Relaxed surfaces of NaW3C2N2 (P-3m1)

Miller indices refer to the conventional cell with roughly a = 2.9 Å, c = 11.4 Å. A slab's termination, or an adsorbate's site, needn't be the most stable one. Unless it was free, the lattice is the bulk crystal's, which may come from another functional.

A (0001) slab (8 C, 8 N, 4 Na and 12 W atoms), relaxed in RPBE with the first 17 atoms held:
32
Lattice="3.0046 0 0 0 5.2042 0 0 0 37.4457" pbc="T T F"
Na 0 0.001 6.357
N 1.502 4.336 7.934
N 0 1.733 7.967
W 0 3.46 9.132
W 1.502 0.873 9.165
C 0 1.735 10.494
C 1.502 4.337 10.494
W 0 0 11.816
W 1.502 2.602 11.816
C 1.502 0.867 13.139
C 0 3.469 13.139
W 0 1.735 14.482
W 1.502 4.337 14.482
N 1.502 0.867 15.702
N 0 3.469 15.702
Na 0 0 17.473
Na 1.502 2.602 17.473
N 0 1.734 19.247
N 1.502 4.337 19.242
W 1.502 0.868 20.464
W 0 3.467 20.46
C 0 1.742 21.812
C 1.502 4.331 21.795
W 1.502 2.612 23.145
W 0 5.194 23.108
C 1.502 0.857 24.42
C 0 3.485 24.458
W 0 1.731 25.762
W 1.502 4.353 25.811
N 1.502 0.878 26.961
N 0 3.473 27.008
Na 1.502 2.597 28.579

A (0001) slab with O added as an adsorbate (16 C, 16 N, 8 Na, 1 O and 24 W atoms), relaxed in RPBE with the first 34 atoms held:
65
Lattice="3.0046 5.2042 0 -3.0046 5.2042 0 0 0 37.4457" pbc="T T F"
Na 0 0.001 6.357
Na 0 5.205 6.357
N -1.502 4.336 7.934
N 1.502 4.336 7.934
N 0 1.733 7.967
N 0 6.937 7.967
W 0 3.46 9.132
W 0 8.664 9.132
W -1.502 6.078 9.165
W 1.502 6.078 9.165
C 0 1.735 10.494
C -1.502 4.337 10.494
C 1.502 4.337 10.494
C 0 6.939 10.494
W 0 0 11.816
W -1.502 2.602 11.816
W 1.502 2.602 11.816
W 0 5.204 11.816
C 0 3.469 13.139
C -1.502 6.072 13.139
C 1.502 6.072 13.139
C 0 8.674 13.139
W 0 1.735 14.482
W -1.502 4.337 14.482
W 1.502 4.337 14.482
W 0 6.939 14.482
N 0 3.469 15.702
N -1.502 6.072 15.702
N 1.502 6.072 15.702
N 0 8.674 15.702
Na 0 0 17.473
Na -1.502 2.602 17.473
Na 1.502 2.602 17.473
Na 0 5.204 17.473
N 0.003 1.736 19.234
N 1.502 4.333 19.233
N -0.003 6.94 19.234
N -1.502 4.337 19.26
W 1.502 6.072 20.443
W -0.01 3.475 20.463
W -1.502 6.061 20.465
W 0.01 8.68 20.463
C -0.01 1.732 21.774
C 1.502 4.351 21.772
C 0.01 6.936 21.774
C -1.502 4.34 21.882
W 1.502 2.605 23.045
W 0.116 5.273 23.177
W 2.889 5.273 23.177
W 1.502 7.684 23.177
C 0.024 3.463 24.406
C -1.502 6.105 24.406
C -0.024 8.668 24.406
C 1.502 6.081 24.661
W -1.502 4.347 25.693
W 0.035 1.765 25.832
W 1.502 4.308 25.832
W -0.035 6.97 25.832
N -0.004 3.483 26.994
N -1.502 6.077 26.994
N 0.004 8.687 26.994
N 1.502 6.084 27.163
O 1.502 6.085 28.488
Na 1.502 2.612 28.614
Na -1.502 4.345 28.656

A (0001) slab with O added as an adsorbate (16 C, 16 N, 8 Na, 1 O and 24 W atoms), relaxed in RPBE with the first 34 atoms held:
65
Lattice="3.0046 5.2042 0 -3.0046 5.2042 0 0 0 37.4457" pbc="T T F"
Na 0 0.001 6.357
Na 0 5.205 6.357
N -1.502 4.336 7.934
N 1.502 4.336 7.934
N 0 1.733 7.967
N 0 6.937 7.967
W 0 3.46 9.132
W 0 8.664 9.132
W -1.502 6.078 9.165
W 1.502 6.078 9.165
C 0 1.735 10.494
C -1.502 4.337 10.494
C 1.502 4.337 10.494
C 0 6.939 10.494
W 0 0 11.816
W -1.502 2.602 11.816
W 1.502 2.602 11.816
W 0 5.204 11.816
C 0 3.469 13.139
C -1.502 6.072 13.139
C 1.502 6.072 13.139
C 0 8.674 13.139
W 0 1.735 14.482
W -1.502 4.337 14.482
W 1.502 4.337 14.482
W 0 6.939 14.482
N 0 3.469 15.702
N -1.502 6.072 15.702
N 1.502 6.072 15.702
N 0 8.674 15.702
Na 0 0 17.473
Na -1.502 2.602 17.473
Na 1.502 2.602 17.473
Na 0 5.204 17.473
N -1.499 4.337 19.234
N 1.499 4.337 19.234
N 0 6.934 19.234
N 0 1.735 19.262
W 0 8.672 20.445
W 0 3.458 20.465
W -1.513 6.076 20.459
W 1.513 6.076 20.459
C -1.52 4.33 21.773
C 1.52 4.33 21.773
C 0 6.949 21.772
C 0 1.739 21.884
W 0 5.184 23.026
W -1.377 7.866 23.185
W 1.377 7.866 23.185
W 0 10.281 23.186
C 0 3.513 24.411
C -1.474 6.069 24.396
C 1.474 6.069 24.396
C 0 8.709 24.676
W 0 1.765 25.699
W 0 6.923 25.814
W -1.461 4.398 25.85
W 1.461 4.398 25.85
N 0 3.481 27.017
N -1.496 6.113 26.955
N 1.496 6.113 26.955
N 0 8.832 27.162
O 0 8.969 28.54
Na -1.634 7.551 28.684
Na 1.634 7.551 28.684

A (0001) slab (16 C, 16 N, 8 Na and 24 W atoms), relaxed in RPBE with the first 34 atoms held:
64
Lattice="3.0046 5.2042 0 -3.0046 5.2042 0 0 0 37.4457" pbc="T T F"
Na 0 0.001 6.357
Na 0 5.205 6.357
N -1.502 4.336 7.934
N 1.502 4.336 7.934
N 0 1.733 7.967
N 0 6.937 7.967
W 0 3.46 9.132
W 0 8.664 9.132
W -1.502 6.078 9.165
W 1.502 6.078 9.165
C 0 1.735 10.494
C -1.502 4.337 10.494
C 1.502 4.337 10.494
C 0 6.939 10.494
W 0 0 11.816
W -1.502 2.602 11.816
W 1.502 2.602 11.816
W 0 5.204 11.816
C 0 3.469 13.139
C -1.502 6.072 13.139
C 1.502 6.072 13.139
C 0 8.674 13.139
W 0 1.735 14.482
W -1.502 4.337 14.482
W 1.502 4.337 14.482
W 0 6.939 14.482
N 0 3.469 15.702
N -1.502 6.072 15.702
N 1.502 6.072 15.702
N 0 8.674 15.702
Na 0 0 17.473
Na -1.502 2.602 17.473
Na 1.502 2.602 17.473
Na 0 5.204 17.473
N 0 1.736 19.247
N -1.502 4.338 19.237
N 1.502 4.338 19.247
N 0 6.94 19.247
W -0.002 3.472 20.463
W -1.502 6.07 20.463
W 1.502 6.073 20.457
W 0.002 8.676 20.463
C 0.002 1.739 21.807
C -1.502 4.34 21.795
C 1.502 4.337 21.807
C -0.002 6.944 21.807
W 0 0.004 23.119
W -1.502 2.608 23.119
W 0 5.208 23.119
W 1.502 2.607 23.15
C 0.005 3.472 24.444
C -1.502 6.082 24.444
C 1.502 6.077 24.424
C -0.005 8.676 24.444
W -1.502 4.344 25.743
W -0.004 1.74 25.802
W 1.502 4.349 25.801
W 0.004 6.944 25.802
N 1.502 6.079 26.943
N -0.011 3.483 26.997
N -1.502 6.067 26.996
N 0.011 8.687 26.997
Na 1.502 2.61 28.585
Na -1.502 4.344 28.685
